Relaxed structures from a DFT study of an N vacancy near the interface of SiO2 on Si3N4

They can include metastable forms and reference structures, such as a clean host or a free molecule. Learned potentials proposed many of the starting structures, and made any amorphous part.

A periodic cell (H11N80O75Si97, charge -2, net moment 1 μB), relaxed in r2SCAN:
263
Lattice="11.3 0 0 0 11.3 0 0.0291 0.0511 25.4063" pbc="T T T"
O 6.284 10.161 0.103
Si 6.85 8.637 0.213
O 8.951 5.924 0.334
N 1.754 6.451 0.309
Si 3.184 9.744 0.29
O 10.463 10.594 0.319
N 10.683 7.86 0.397
Si 9.593 2.234 0.687
O 4.968 5.928 0.744
N 4.168 8.386 0.762
N 1.642 9.282 0.839
O 11.056 2.917 0.89
Si 1.129 1.996 1.052
Si 6.085 4.801 1.068
N 3.75 11.163 1.057
Si 5.484 10.931 1.249
N 8.274 3.097 1.279
Si 3.421 3.838 1.363
Si 9.969 6.611 1.403
N 6.234 1.063 1.584
O 2.528 2.519 1.655
N 5.045 3.525 1.715
N 9.225 0.859 1.828
N 6.621 7.976 1.784
N 11.149 5.467 1.939
Si 1.474 6.123 1.949
Si 10.592 11.119 1.895
Si 7.74 1.602 2.075
N 0.647 0.874 2.213
Si 5.025 8.42 2.333
N 2.654 4.96 2.366
N 7.079 5.283 2.395
Si 1.284 9.154 2.56
Si 5.481 2.169 2.712
Si 7.998 3.898 2.799
N 10.963 9.759 2.844
N 5.195 10.071 2.754
N 9.099 7.111 2.874
Si 3.74 11.028 2.867
Si 7.334 6.927 2.957
N 1.43 7.507 2.977
H 10.254 9.045 2.979
N 7.034 2.551 3.404
Si 10.932 4.588 3.417
H 3.429 7.258 3.477
N 2.378 10.165 3.474
N 4.282 1.281 3.625
N 4.422 7.436 3.568
N 0.85 3.416 3.738
N 9.452 3.793 3.719
Si 0.705 1.686 3.841
Si 2.312 4.325 3.923
H 9.725 1.86 4.139
N 10.46 1.244 4.456
Si 9.616 6.694 4.511
N 11.082 5.918 4.56
N 6.733 7.37 4.56
N 2.327 5.753 4.817
Si 1.187 7.027 4.828
N 1.961 1.116 4.897
N 3.388 3.568 5.017
Si 3.499 1.895 5.114
N 8.367 5.53 5.061
Si 1.928 10.664 5.086
H 7.41 2.432 5.217
Si 5.081 7.299 5.192
Si 9.003 4.021 5.442
N 0.358 10.392 5.677
Si 10.306 0.265 5.792
N 9.226 7.743 5.835
Si 7.708 6.826 5.881
N 8.072 2.682 5.961
Si 3.305 5.065 5.989
N 4.9 5.67 6.043
N 3.089 10.088 6.23
N 8.96 10.622 6.313
H 10.806 5.035 6.357
H 5.555 10.736 6.384
Si 3.597 8.383 6.615
N 4.159 1.531 6.691
N 10.136 4.33 6.654
N 5.348 8.379 6.678
Si 9.357 9.014 6.925
Si 4.268 11.101 6.958
N 10.769 0.822 7.322
N 2.318 5.179 7.42
Si 5.821 5.264 7.435
N 7.087 6.493 7.439
Si 0.42 10.616 7.379
Si 7.483 2.457 7.554
Si 1.728 6.835 7.634
N 6.08 3.515 7.666
Si 8.065 10.847 7.805
N 6.854 0.82 7.94
Si 6.477 8.103 7.937
N 7.871 9.103 7.914
N 10.848 9.251 7.965
Si 4.676 2.544 8.084
N 1.662 0.203 8.179
Si 10.268 3.794 8.232
N 3.162 7.69 8.211
N 0.599 3.155 8.251
Si 0.553 1.49 8.407
N 8.948 2.704 8.507
Si 1.974 4.068 8.635
N 4.246 10.838 8.705
N 3.273 3.071 8.905
N 4.924 5.539 8.857
N 0.644 6.941 9.071
Si 5.693 0.357 9.23
N 8.945 11.185 9.244
Si 0.298 8.584 9.339
Si 4.272 7.029 9.372
Si 2.642 10.949 9.447
N 5.651 8.112 9.513
Si 9.435 1.496 9.624
N 10.249 4.816 9.613
H 5.337 5.044 9.641
N 5.126 1.847 9.717
N 1.745 9.542 9.92
N 11.126 1.305 9.996
H 9.327 5.035 9.964
N 1.694 4.752 10.215
Si 0.267 5.711 10.239
N 6.497 10.647 10.325
Si 3.599 2.287 10.424
N 2.455 0.978 10.707
Si 8.079 11.193 10.698
N 10.93 8.708 10.932
Si 5.886 9.13 10.853
N 8.455 1.6 11.021
N 3.831 6.509 11.005
H 8.826 7.064 11.062
Si 2.935 5.018 11.349
Si 0.696 0.873 11.378
Si 1.196 9.226 11.501
N 3.701 3.476 11.73
Si 10.01 7.549 11.787
N 11.175 6.241 11.885
N 4.479 9.187 11.929
O 7.048 8.746 11.972
Si 3.767 7.642 12.297
N 0.961 10.692 12.315
N 8.722 10.768 12.267
Si 9.103 1.18 12.52
N 2.05 8.026 12.455
N 10.803 1.604 12.623
O 2.263 5.419 12.801
O 5.649 4.745 12.931
Si 1.17 6.608 12.954
Si 7.446 9.955 13.017
N 6.096 11.08 13.065
Si 4.557 3.55 13.254
N 9.645 8.178 13.347
Si 4.617 10.254 13.322
H 10.181 9.025 13.512
O 5.44 2.265 13.638
O 3.274 11.14 13.573
O 8.07 1.635 13.726
N 4.681 7.054 13.748
Si 1.708 10.758 13.831
Si 6.038 5.974 13.907
O 7.49 6.76 13.916
Si 6.528 1.155 13.989
Si 0.142 1.903 14.145
O 1.244 3.079 14.185
O 0.851 6.865 14.544
Si 8.44 7.961 14.532
O 3.64 3.763 14.638
O 0.923 0.577 14.67
O 1.515 9.441 14.725
N 7.589 9.456 14.672
N 4.861 9.55 14.91
O 10.306 2.249 15.227
Si 4.535 7.918 15.234
O 6.22 5.163 15.32
Si 2.282 3.297 15.42
O 6.4 0.537 15.507
Si 1.546 8.015 15.465
Si 6.297 10.192 15.64
O 3.069 7.628 15.837
O 9.13 7.776 15.985
O 2.454 1.879 16.255
O 5.648 7.404 16.334
O 1.54 4.355 16.466
Si 6.344 5.973 16.707
Si 10.265 2.012 16.814
O 10.503 5.771 16.824
O 0.833 8.214 16.898
O 8.764 1.566 17.145
Si 9.314 6.782 17.239
O 0.095 0.962 17.273
O 7.834 6.094 17.344
O 6.17 9.948 17.254
Si 1.704 0.893 17.364
Si 0.229 4.667 17.415
O 1.976 10.569 17.483
O 10.608 3.361 17.605
O 5.474 5.135 17.742
Si 1.221 9.247 18.099
O 4.686 2.79 18.357
Si 7.982 1.792 18.53
O 7.281 3.255 18.577
Si 5.844 10.769 18.616
O 6.842 0.707 18.695
O 2.265 1.565 18.734
Si 5.802 3.91 18.726
O 9.685 7.491 18.665
O 11.09 9.704 18.72
O 4.386 0.162 18.75
O 0.613 5.137 18.899
Si 3.833 1.643 19.124
O 2.088 8.401 19.205
Si 9.984 8.84 19.537
O 9.062 1.494 19.685
O 8.56 9.57 19.746
O 6.037 9.845 19.938
O 5.731 4.609 20.173
O 3.813 6.536 20.19
Si 0.742 4.973 20.505
Si 2.501 7.464 20.488
O 3.938 2.112 20.663
O 1.849 3.808 20.7
Si 7.383 9.833 20.85
O 1.308 6.441 20.95
O 10.605 8.738 21.04
Si 4.825 5.603 21.077
Si 8.983 0.988 21.223
O 10.653 4.536 21.276
Si 3.129 3.232 21.509
O 7.681 11.321 21.477
O 10.258 0.061 21.563
O 2.896 8.446 21.718
O 5.777 6.552 21.938
O 8.956 2.406 22.007
O 3.992 4.528 21.965
O 7.287 8.697 21.992
Si 10.849 9.959 22.121
O 1.131 10.257 22.314
Si 10.037 3.544 22.459
O 2.645 2.427 22.793
Si 6.798 7.395 22.866
O 11.277 2.659 22.972
Si 2.183 9.201 22.957
O 8.061 6.449 23.239
O 10.138 9.489 23.478
Si 1.396 2.913 23.677
O 9.315 4.319 23.68
O 1.449 4.593 23.695
O 1.256 8.151 23.771
O 3.649 6.53 23.969
O 3.207 9.851 24.033
Si 8.295 5.347 24.428
N 6.083 7.793 24.357
Si 2.51 5.494 24.568
H 9.478 1.801 24.72
O 1.485 1.847 24.889
O 6.88 4.743 24.989
Si 4.67 7.175 25.103
Si 9.942 9.271 25.074
O 3.298 4.231 25.205
O 8.409 8.893 25.251
Si 1.049 7.983 25.375

A periodic cell (H11N80O75Si97, charge +3), relaxed in r2SCAN:
263
Lattice="11.3 0 0 0 11.3 0 0.0291 0.0511 25.4063" pbc="T T T"
O 8.362 8.835 0.091
O 6.249 10.158 0.163
N 1.751 6.491 0.291
Si 6.803 8.639 0.29
Si 3.142 9.751 0.278
O 10.427 10.618 0.291
O 8.928 5.899 0.389
N 10.665 7.883 0.406
Si 9.567 2.304 0.646
O 4.926 5.969 0.845
N 1.592 9.288 0.807
O 11.01 3.007 0.934
N 4.113 8.399 0.894
Si 1.077 2.065 1.022
N 3.704 11.188 1.034
Si 6.06 4.834 1.07
Si 5.434 10.978 1.243
N 8.226 3.131 1.254
Si 3.426 3.857 1.285
Si 9.956 6.643 1.375
N 6.19 1.097 1.578
O 2.479 2.587 1.655
N 5.027 3.554 1.721
N 9.198 0.912 1.82
Si 10.545 11.159 1.835
Si 1.5 6.157 1.898
N 6.517 8.003 1.934
Si 7.704 1.63 2.031
N 11.171 5.563 1.974
N 0.589 0.934 2.193
N 2.686 5.006 2.315
N 7.041 5.305 2.443
Si 4.952 8.552 2.43
Si 1.208 9.226 2.486
Si 5.461 2.205 2.703
Si 7.978 3.911 2.767
N 10.9 9.798 2.817
N 5.122 10.17 2.816
Si 3.656 11.11 2.81
N 9.102 7.109 2.911
H 10.18 9.085 2.886
Si 7.355 6.926 2.955
N 1.47 7.582 3.027
N 7.024 2.569 3.397
Si 10.929 4.636 3.376
N 2.283 10.24 3.403
N 4.221 1.322 3.588
N 0.826 3.479 3.715
N 9.446 3.889 3.678
Si 0.613 1.762 3.78
Si 2.339 4.263 3.802
H 3.487 7.152 3.818
H 9.6 1.558 3.883
N 4.176 7.835 4.15
N 10.398 1.329 4.455
Si 9.625 6.712 4.534
N 11.143 6.019 4.627
Si 1.296 6.917 4.616
N 6.802 7.322 4.62
N 2.409 5.694 4.722
N 1.865 1.222 4.859
N 3.377 3.528 4.96
Si 1.806 10.819 4.958
Si 3.465 1.867 5.068
H 7.392 2.439 5.201
N 8.466 5.519 5.21
Si 5.311 7.079 5.302
Si 9.059 3.949 5.405
N 0.313 10.39 5.619
Si 10.265 0.317 5.762
Si 3.493 8.638 5.81
N 8.071 2.669 5.941
Si 3.327 4.957 5.9
N 9.247 7.776 5.86
N 3.16 10.273 5.913
N 4.922 5.535 5.999
Si 7.807 6.817 5.972
N 1.938 7.771 6.119
H 11 4.784 6.211
H 5.593 10.647 6.347
N 8.918 10.673 6.274
N 10.303 4.123 6.533
N 4.163 1.528 6.647
N 4.931 8.177 6.653
Si 9.283 9.083 6.893
Si 4.318 11.12 6.883
N 10.782 0.844 7.282
Si 0.377 10.619 7.316
N 2.357 5.227 7.372
Si 5.853 5.196 7.424
N 6.948 6.563 7.423
Si 7.527 2.461 7.542
Si 1.658 6.747 7.477
N 6.108 3.502 7.651
N 7.639 9.16 7.728
Si 7.984 10.891 7.742
N 6.81 0.857 7.893
Si 6.273 8.145 7.886
N 10.786 9.264 7.917
N 1.686 0.143 8.074
Si 4.724 2.486 8.052
Si 10.34 3.757 8.166
N 0.693 3.13 8.26
Si 0.599 1.45 8.386
N 8.995 2.708 8.489
N 4.269 10.773 8.601
Si 2.017 4.073 8.656
N 4.921 5.499 8.822
N 3.399 3.195 8.894
N 0.781 7.001 8.871
H 4.395 4.661 9.101
Si 5.69 0.315 9.198
N 8.894 11.147 9.169
Si 0.32 8.649 9.266
N 10.323 4.938 9.433
Si 2.663 10.928 9.368
Si 9.455 1.439 9.579
N 5.675 8.077 9.574
N 5.108 1.794 9.665
N 1.836 9.462 9.802
N 11.145 1.222 9.936
H 9.452 4.952 9.949
Si 4.876 6.669 9.932
N 1.787 4.845 10.183
Si 0.325 5.743 10.194
N 6.49 10.621 10.283
Si 3.628 2.264 10.425
N 2.462 0.973 10.576
Si 8.085 11.166 10.68
N 11.002 8.671 10.849
N 8.491 1.561 10.97
H 8.849 7.105 10.964
Si 5.891 9.174 10.95
N 4.003 6.343 11.265
Si 0.693 0.828 11.363
Si 1.291 9.168 11.436
Si 2.927 4.906 11.474
Si 10.011 7.565 11.741
N 3.709 3.398 11.756
N 11.192 6.252 11.796
O 7.092 8.727 11.954
N 4.495 9.149 11.982
N 1.07 10.642 12.228
N 8.75 10.732 12.218
N 2.091 7.921 12.352
Si 9.139 1.148 12.489
Si 3.817 7.616 12.46
N 10.847 1.556 12.575
O 2.178 5.329 12.837
O 5.626 4.726 12.998
Si 1.152 6.582 12.954
Si 7.504 9.922 13.044
N 6.148 11.042 13.044
Si 4.588 3.494 13.327
N 9.644 8.145 13.304
Si 4.665 10.254 13.392
O 3.331 11.169 13.528
O 5.483 2.211 13.62
H 10.248 8.924 13.555
O 8.109 1.611 13.671
Si 1.777 10.736 13.794
O 7.481 6.733 13.905
N 4.678 7.039 13.861
Si 6.584 1.119 13.989
Si 6.041 5.937 14.001
Si 0.156 1.849 14.142
O 1.255 3.022 14.175
O 0.857 6.892 14.516
Si 8.455 7.908 14.541
O 0.919 0.496 14.611
O 3.639 3.708 14.647
O 1.66 9.372 14.609
N 7.621 9.419 14.676
N 4.891 9.547 14.954
O 10.287 2.155 15.185
Si 2.273 3.25 15.441
O 6.232 5.153 15.403
Si 4.546 7.925 15.353
O 6.469 0.506 15.492
Si 1.562 8.02 15.485
Si 6.348 10.173 15.691
O 3.068 7.617 15.914
O 9.174 7.739 15.962
O 2.442 1.826 16.238
O 1.552 4.337 16.447
O 5.689 7.412 16.395
Si 10.247 1.985 16.797
O 10.559 5.795 16.823
Si 6.379 5.975 16.795
O 0.777 8.293 16.848
O 8.745 1.57 17.148
O 0.09 0.951 17.256
Si 9.361 6.783 17.26
O 6.195 9.951 17.288
Si 1.695 0.886 17.394
Si 0.24 4.65 17.406
O 7.883 6.098 17.371
O 10.595 3.361 17.529
O 1.978 10.568 17.493
O 5.498 5.17 17.834
Si 1.194 9.265 18.104
O 4.688 2.815 18.389
Si 7.982 1.801 18.55
O 7.288 3.266 18.624
Si 5.836 10.787 18.647
O 6.841 0.715 18.715
O 2.259 1.592 18.739
O 9.716 7.512 18.673
O 11.08 9.729 18.748
O 4.378 0.179 18.752
Si 5.81 3.916 18.794
O 0.619 5.09 18.897
Si 3.829 1.66 19.138
O 2.064 8.367 19.161
Si 9.98 8.855 19.566
O 9.071 1.489 19.697
O 8.543 9.545 19.814
O 6.012 9.852 19.962
O 3.819 6.554 20.219
O 5.725 4.6 20.252
Si 0.718 4.973 20.503
Si 2.481 7.46 20.458
O 3.919 2.123 20.685
O 1.8 3.798 20.753
O 1.295 6.44 20.941
Si 7.347 9.855 20.881
Si 4.806 5.61 21.116
O 10.62 8.766 21.07
Si 8.943 1.01 21.237
O 10.613 4.572 21.277
O 7.644 0.044 21.497
Si 3.11 3.241 21.52
O 10.21 0.093 21.643
O 2.844 8.485 21.679
O 8.896 2.439 22.012
O 3.937 4.557 22.008
O 5.737 6.549 22.032
O 7.21 8.753 22.07
Si 10.799 9.983 22.152
Si 9.98 3.577 22.429
O 1.071 10.301 22.43
O 2.623 2.446 22.821
Si 6.751 7.436 22.903
Si 2.148 9.206 22.925
O 11.211 2.692 22.98
O 8.047 6.544 23.317
O 10.03 9.458 23.491
Si 1.343 2.935 23.634
O 9.269 4.345 23.69
O 1.399 4.621 23.723
O 1.218 8.126 23.725
O 3.644 6.588 24.008
O 3.205 9.772 24.049
Si 8.272 5.381 24.425
Si 2.501 5.516 24.514
N 6.056 7.803 24.453
H 9.49 1.832 24.696
O 1.416 1.891 24.886
O 6.843 4.81 25.016
Si 9.881 9.284 25.075
O 3.33 4.27 25.15
Si 4.636 7.195 25.168
Si 1.007 7.993 25.306

A periodic cell (H11N80O75Si97, charge +1), relaxed in r2SCAN:
263
Lattice="11.3 0 0 0 11.3 0 0.0291 0.0511 25.4063" pbc="T T T"
O 6.311 10.154 0.129
Si 6.877 8.631 0.229
N 1.796 6.463 0.312
Si 3.221 9.742 0.278
O 10.504 10.595 0.309
O 8.99 5.907 0.361
N 10.727 7.867 0.41
Si 9.633 2.26 0.678
O 4.992 5.938 0.798
N 4.189 8.377 0.801
N 1.676 9.28 0.833
O 11.088 2.947 0.932
Si 1.158 2.016 1.046
Si 6.121 4.812 1.082
N 3.78 11.158 1.069
N 8.309 3.106 1.292
Si 3.476 3.835 1.333
Si 5.515 10.927 1.266
Si 10.011 6.621 1.388
N 6.268 1.054 1.615
O 2.553 2.544 1.676
N 5.086 3.528 1.737
N 9.266 0.873 1.825
N 6.633 7.979 1.823
Si 1.526 6.124 1.928
Si 10.621 11.127 1.868
N 11.203 5.505 1.982
Si 7.78 1.603 2.072
N 0.679 0.884 2.212
N 2.716 4.971 2.354
N 7.112 5.291 2.433
Si 5.035 8.43 2.357
Si 1.311 9.193 2.526
Si 5.522 2.169 2.724
Si 8.042 3.902 2.8
N 10.991 9.768 2.836
N 5.208 10.07 2.789
Si 7.398 6.935 2.939
N 9.154 7.117 2.887
H 10.282 9.045 2.911
Si 3.758 11.03 2.861
N 1.496 7.542 3.004
N 7.082 2.554 3.418
Si 10.988 4.619 3.437
H 3.604 6.938 3.462
N 2.392 10.172 3.486
N 4.297 1.28 3.628
N 9.505 3.844 3.735
N 4.419 7.49 3.678
Si 0.711 1.69 3.82
N 0.881 3.428 3.757
Si 2.37 4.27 3.871
H 9.719 1.831 4.059
N 10.467 1.278 4.447
Si 9.671 6.723 4.515
N 11.183 6.02 4.619
N 6.829 7.374 4.588
Si 1.364 6.997 4.683
N 2.414 5.712 4.766
N 1.951 1.109 4.908
N 3.401 3.527 5.028
Si 3.508 1.853 5.099
N 8.457 5.545 5.111
Si 5.244 7.203 5.15
Si 1.879 10.671 5.064
H 7.452 2.453 5.177
Si 9.053 4.015 5.454
N 0.312 10.366 5.645
Si 10.271 0.285 5.758
N 9.272 7.769 5.839
Si 7.798 6.829 5.916
N 8.087 2.697 5.954
Si 3.306 5.003 5.966
N 4.867 5.662 6.039
N 2.988 10.041 6.278
N 8.907 10.668 6.263
H 10.837 5.045 6.412
H 5.485 10.63 6.374
N 5.066 8.244 6.595
N 4.143 1.48 6.683
N 10.178 4.321 6.684
Si 3.341 8.399 6.756
Si 9.296 9.071 6.875
Si 4.226 11.064 6.968
N 10.743 0.818 7.292
Si 0.376 10.611 7.344
N 2.265 5.131 7.374
Si 5.812 5.241 7.426
N 7.023 6.526 7.403
Si 7.464 2.454 7.525
N 6.052 3.505 7.623
N 7.713 9.141 7.748
Si 7.984 10.876 7.745
N 6.787 0.835 7.896
Si 6.36 8.114 7.856
N 10.765 9.275 7.935
Si 4.673 2.498 8.061
N 1.629 0.175 8.154
N 0.551 3.097 8.316
Si 10.226 3.764 8.255
Si 0.503 1.426 8.428
N 3.149 7.587 8.354
N 8.916 2.679 8.503
Si 1.945 3.942 8.54
Si 1.947 6.42 8.453
N 4.206 10.798 8.701
N 3.262 3.037 8.87
N 4.946 5.507 8.875
N 0.458 6.965 9.037
Si 5.659 0.338 9.221
N 8.866 11.15 9.197
Si 0.186 8.643 9.328
Si 2.589 10.933 9.445
Si 4.404 6.997 9.473
N 5.659 8.148 9.476
Si 9.387 1.443 9.606
H 5.335 4.937 9.62
N 5.099 1.83 9.694
N 10.208 4.76 9.667
N 1.811 5.089 9.937
N 1.675 9.517 9.878
N 11.07 1.223 9.989
H 9.395 4.632 10.255
Si 0.142 5.746 10.264
N 6.463 10.642 10.302
Si 3.573 2.256 10.41
N 2.41 0.968 10.673
Si 8.043 11.17 10.693
N 10.869 8.704 10.929
Si 5.867 9.148 10.869
N 8.424 1.575 10.996
N 3.917 6.512 11.05
H 8.774 7.055 11.072
Si 2.981 5.054 11.302
Si 0.634 0.838 11.399
Si 1.159 9.2 11.487
N 3.65 3.486 11.661
Si 9.937 7.563 11.812
N 11.122 6.239 11.887
N 4.452 9.194 11.918
O 7.032 8.745 11.956
N 8.695 10.752 12.248
Si 3.766 7.659 12.339
N 0.957 10.664 12.297
N 2.026 7.978 12.38
Si 9.067 1.167 12.511
N 10.773 1.582 12.609
O 2.184 5.369 12.685
O 5.572 4.761 12.916
Si 1.145 6.593 12.944
Si 7.425 9.948 13.03
N 6.078 11.076 13.037
Si 4.506 3.549 13.244
Si 4.6 10.265 13.334
N 9.605 8.169 13.369
O 3.257 11.158 13.54
O 5.392 2.253 13.559
H 10.176 8.985 13.574
O 8.027 1.644 13.689
N 4.632 7.061 13.767
Si 1.704 10.742 13.828
Si 5.993 5.968 13.922
O 7.437 6.769 13.906
Si 6.488 1.16 13.966
Si 0.103 1.87 14.154
O 1.201 3.047 14.172
O 0.878 6.843 14.527
O 3.578 3.755 14.596
Si 8.39 7.954 14.561
O 0.879 0.532 14.651
O 1.563 9.388 14.663
N 7.556 9.461 14.675
N 4.836 9.555 14.909
O 10.249 2.193 15.21
O 6.179 5.15 15.317
Si 4.518 7.927 15.269
Si 2.236 3.276 15.418
O 6.356 0.551 15.478
Si 1.547 7.999 15.48
Si 6.269 10.209 15.658
O 3.062 7.614 15.88
O 9.095 7.777 15.996
O 2.427 1.857 16.229
O 5.66 7.403 16.32
O 1.506 4.343 16.445
Si 6.333 5.958 16.714
Si 10.225 1.995 16.813
O 10.505 5.794 16.816
O 0.798 8.236 16.875
O 8.734 1.536 17.154
O 0.079 0.972 17.267
O 7.829 6.069 17.329
Si 9.3 6.778 17.252
O 6.144 9.965 17.26
Si 1.685 0.893 17.372
Si 0.199 4.661 17.407
O 1.958 10.569 17.468
O 10.553 3.37 17.558
O 5.455 5.135 17.747
Si 1.204 9.252 18.096
O 4.676 2.788 18.35
Si 7.962 1.789 18.545
O 7.27 3.255 18.572
Si 5.822 10.772 18.64
O 6.819 0.708 18.721
O 2.255 1.578 18.726
Si 5.791 3.906 18.731
O 9.667 7.49 18.672
O 11.076 9.703 18.72
O 4.362 0.157 18.76
O 0.594 5.105 18.893
Si 3.823 1.646 19.124
O 2.084 8.393 19.179
Si 9.974 8.841 19.544
O 9.05 1.5 19.696
O 8.553 9.57 19.765
O 6.025 9.838 19.951
O 5.727 4.607 20.178
O 3.831 6.552 20.193
Si 0.738 4.971 20.499
Si 2.505 7.465 20.466
O 3.935 2.119 20.662
O 1.841 3.807 20.715
O 1.313 6.441 20.93
Si 7.373 9.84 20.861
O 10.614 8.745 21.043
Si 4.831 5.608 21.079
Si 8.971 0.992 21.233
O 10.654 4.544 21.287
Si 3.135 3.241 21.504
O 7.672 11.324 21.492
O 10.248 0.068 21.587
O 2.894 8.46 21.696
O 8.954 2.408 22.025
O 3.983 4.545 21.973
O 5.788 6.537 21.968
O 7.283 8.707 22.015
Si 10.848 9.965 22.119
O 1.127 10.271 22.349
Si 10.04 3.545 22.454
O 2.662 2.438 22.801
Si 6.811 7.397 22.867
Si 2.199 9.21 22.936
O 11.278 2.664 22.988
O 8.088 6.472 23.267
O 10.135 9.468 23.48
Si 1.405 2.916 23.662
O 9.334 4.317 23.701
O 1.459 4.598 23.726
O 1.285 8.143 23.759
O 3.687 6.539 23.989
O 3.236 9.829 24.034
Si 8.326 5.355 24.429
N 6.115 7.785 24.388
Si 2.547 5.492 24.551
H 9.532 1.818 24.718
O 1.504 1.863 24.897
O 6.911 4.764 25.02
Si 4.703 7.17 25.123
Si 9.966 9.273 25.068
O 3.356 4.238 25.191
Si 1.08 7.987 25.348
O 8.45 8.886 25.347
